Relaxed crystal structures

CaSi7N10 (Pc), relaxed in r2SCAN:
{"group": "Pc", "cell": {"a": 6.811, "b": 6.754, "c": 9.602, "beta": 105.55}, "sites": [["Ca", "2a", -0.0026, 0.0087, -0.0032], ["Si", "2a", 0.0594, 0.3735, 0.3113], ["Si", "2a", 0.246, 0.369, 0.63], ["Si", "2a", 0.3701, 0.0238, 0.2949], ["Si", "2a", 0.4254, 0.371, 0.9337], ["Si", "2a", 0.5564, 0.0251, 0.6047], ["Si", "2a", 0.6133, 0.3791, 0.238], ["Si", "2a", 0.7995, 0.3963, 0.5471], ["N", "2a", 0.0244, 0.3765, 0.4896], ["N", "2a", 0.1563, 0.1502, 0.288], ["N", "2a", 0.2079, 0.4214, 0.7975], ["N", "2a", 0.3408, 0.1339, 0.6449], ["N", "2a", 0.413, 0.4613, 0.098], ["N", "2a", 0.4565, 0.1182, 0.95], ["N", "2a", 0.5868, 0.1298, 0.2555], ["N", "2a", 0.6231, 0.4979, 0.397], ["N", "2a", 0.7522, 0.1641, 0.5928], ["N", "2a", 0.8312, 0.4229, 0.1831]]}

CaBe8N6 (R-3), relaxed in r2SCAN:
{"group": "R-3", "cell": {"a": 7.416, "c": 8.017}, "sites": [["Ca", "3a", 0, 0, 0], ["Be", "6c", 0, 0, 0.3378], ["Be", "18f", 0.2687, 0.2416, 0.5781], ["N", "18f", 0.2358, 0.1907, 0.3604]]}

Ca3B2N4 (R-3m), relaxed in r2SCAN:
{"group": "R-3m", "cell": {"a": 10.197, "c": 13.041}, "sites": [["Ca", "9d", 0.5, 0, 0.5], ["Ca", "9e", 0.5, 0, 0], ["Ca", "3b", 0, 0, 0.5], ["Ca", "6c", 0, 0, 0.2405], ["B", "18h", 0.1703, 0.8297, 0.0882], ["N", "18h", 0.1175, 0.8825, 0.1607], ["N", "18h", 0.2266, 0.7734, 0.0194]]}

CaBe8N6 (I4/mmm), relaxed in r2SCAN:
{"group": "I4/mmm", "cell": {"a": 4.212, "c": 14.574}, "sites": [["Ca", "2a", 0, 0, 0], ["N", "8g", 0, 0.5, 0.1235], ["N", "4e", 0, 0, 0.2503], ["Be", "16m", 0.2535, 0.2535, 0.1724]]}

Ca3Al22N24 (P-3m1), relaxed in r2SCAN:
{"group": "P-3m1", "cell": {"a": 6.296, "c": 15.865}, "sites": [["Ca", "3e", 0.5, 0, 0], ["Al", "6i", 0.1736, 0.3472, 0.5501], ["N", "6i", 0.8395, 0.679, 0.5711], ["N", "2d", "1/3", "2/3", 0.5861], ["Al", "6i", 0.8307, 0.6614, 0.6884], ["Al", "2d", "1/3", "2/3", 0.7025], ["N", "6i", 0.1646, 0.3292, 0.7305], ["N", "2d", "2/3", "1/3", 0.727], ["Al", "6i", 0.1605, 0.321, 0.8495], ["Al", "2d", "2/3", "1/3", 0.8438], ["N", "6i", 0.8294, 0.6588, 0.8896], ["N", "2d", "1/3", "2/3", 0.8933]]}

CaBe5N4 (I-4), relaxed in r2SCAN:
{"group": "I-4", "cell": {"a": 7.122, "c": 3.026}, "sites": [["Ca", "2b", 0, 0, 0.5], ["Be", "2c", 0, 0.5, 0.25], ["Be", "8g", 0.1525, 0.2931, 0.9573], ["N", "8g", 0.282, 0.0878, -0.0298]]}

CaBe8N6 (I-4), relaxed in r2SCAN:
{"group": "I-4", "cell": {"a": 7.115, "c": 9.186}, "sites": [["Ca", "4e", 0, 0, 0.1818], ["Be", "2c", 0, 0.5, 0.25], ["Be", "2d", 0, 0.5, 0.75], ["Be", "4f", 0, 0.5, 0.0391], ["Be", "8g", 0.1499, 0.2846, 0.9905], ["Be", "8g", 0.1492, 0.2771, 0.3414], ["Be", "8g", 0.1521, 0.2842, 0.6539], ["N", "8g", 0.2784, 0.0915, 0.9986], ["N", "8g", 0.2873, 0.0894, 0.3263], ["N", "8g", 0.3044, 0.0855, 0.6587]]}

CaBe8N6 (C2/m), relaxed in r2SCANh:
{"group": "C2/m", "cell": {"a": 9.703, "b": 2.953, "c": 7.762, "beta": 93.71}, "sites": [["Ca", "2b", 0, 0.5, 0], ["N", "4i", 0.1814, 0, 0.1105], ["N", "4i", 0.0789, 0, 0.7309], ["N", "4i", 0.6358, 0, 0.4394], ["Be", "4i", 0.2248, 0, 0.8935], ["Be", "4i", 0.1033, 0, 0.2858], ["Be", "4i", 0.4557, 0, 0.3648], ["Be", "4i", 0.8139, 0, 0.4346]]}

CaBe8N6 (C2/m), relaxed in r2SCAN:
{"group": "C2/m", "cell": {"a": 9.718, "b": 2.959, "c": 7.779, "beta": 93.72}, "sites": [["Ca", "2b", 0, 0.5, 0], ["N", "4i", 0.1813, 0, 0.1104], ["N", "4i", 0.079, 0, 0.7309], ["N", "4i", 0.6358, 0, 0.4393], ["Be", "4i", 0.2248, 0, 0.8935], ["Be", "4i", 0.1033, 0, 0.2855], ["Be", "4i", 0.4557, 0, 0.3646], ["Be", "4i", 0.8139, 0, 0.4347]]}

CaBe8N6 (P-6), relaxed in r2SCANh:
{"group": "P-6", "cell": {"a": 6.791, "c": 2.962}, "sites": [["Ca", "1a", 0, 0, 0], ["N", "3j", 0.4146, 0.1199, 0], ["Be", "3j", 0.3946, 0.3749, 0], ["Be", "1e", "2/3", "1/3", 0], ["N", "3k", 0.5976, 0.8793, 0.5], ["Be", "3k", 0.6271, 0.6438, 0.5], ["Be", "1d", "1/3", "2/3", 0.5]]}

Ca2Be13N10 (C2), relaxed in r2SCANh:
{"group": "C2", "cell": {"a": 9.811, "b": 2.971, "c": 13.969, "beta": 112.99}, "sites": [["Ca", "4c", 0.8592, 0.5, 0.1938], ["N", "4c", 0.078, -0.0127, 0.2702], ["N", "4c", 0.8571, -0.0121, 0.3605], ["N", "4c", 0.1192, 0.4874, 0.4648], ["N", "4c", 0.8778, 0.0426, 0.0487], ["N", "4c", 0.6414, 0.9865, 0.1276], ["Be", "4c", 0.0576, 0.9792, 0.1448], ["Be", "4c", 0.6685, -0.014, 0.2672], ["Be", "4c", 0.0432, -0.0109, 0.3723], ["Be", "4c", 0.6925, 0.0554, 0.0237], ["Be", "4c", 0.9171, 0.4879, 0.418], ["Be", "4c", 0.2953, 0.488, 0.4603], ["Be", "2a", 0, 0.2481, 0]]}

Ca2Be19N14 (P1), relaxed in r2SCANh:
{"group": "P1", "cell": {"a": 5.048, "b": 5.895, "c": 9.58, "alpha": 90.07, "beta": 108.35, "gamma": 73.08}, "sites": [["Ca", "1a", -0.0008, -0.0018, -0.0018], ["Ca", "1a", 0.0055, 0.4999, -0.0075], ["N", "1a", 0.4073, 0.1477, 0.0908], ["N", "1a", 0.4107, 0.6473, 0.0913], ["N", "1a", 0.5942, 0.8501, 0.9051], ["N", "1a", 0.5992, 0.3503, 0.9108], ["N", "1a", 0.9652, 0.2559, 0.2418], ["N", "1a", 0.9683, 0.761, 0.2375], ["N", "1a", 0.0387, 0.7408, 0.7604], ["N", "1a", 0.0481, 0.235, 0.7634], ["N", "1a", 0.4765, 0.8807, 0.364], ["N", "1a", 0.4665, 0.3851, 0.3765], ["N", "1a", 0.5298, 0.1293, 0.6341], ["N", "1a", 0.5335, 0.6047, 0.6338], ["N", "1a", -0.0241, 0.0051, 0.4995], ["N", "1a", -0.0083, 0.5062, 0.498], ["Be", "1a", 0.4068, 0.147, 0.9062], ["Be", "1a", 0.4088, 0.6478, 0.9074], ["Be", "1a", 0.5992, 0.8504, 0.0919], ["Be", "1a", 0.602, 0.3488, 0.0943], ["Be", "1a", 0.3338, 0.1588, 0.2404], ["Be", "1a", 0.3346, 0.6746, 0.2402], ["Be", "1a", 0.6449, 0.8311, 0.7452], ["Be", "1a", 0.6615, 0.3376, 0.7567], ["Be", "1a", 0.1004, 0.9761, 0.3279], ["Be", "1a", 0.0816, 0.4796, 0.3084], ["Be", "1a", 0.9084, 0.023, 0.6925], ["Be", "1a", 0.9353, 0.5131, 0.6856], ["Be", "1a", 0.8352, 0.7928, 0.3782], ["Be", "1a", 0.8314, 0.2916, 0.3866], ["Be", "1a", 0.1807, 0.1703, 0.6201], ["Be", "1a", 0.1726, 0.7332, 0.6158], ["Be", "1a", 0.3773, 0.406, 0.5374], ["Be", "1a", 0.5996, 0.0796, 0.4745], ["Be", "1a", 0.5985, 0.6216, 0.4737]]}
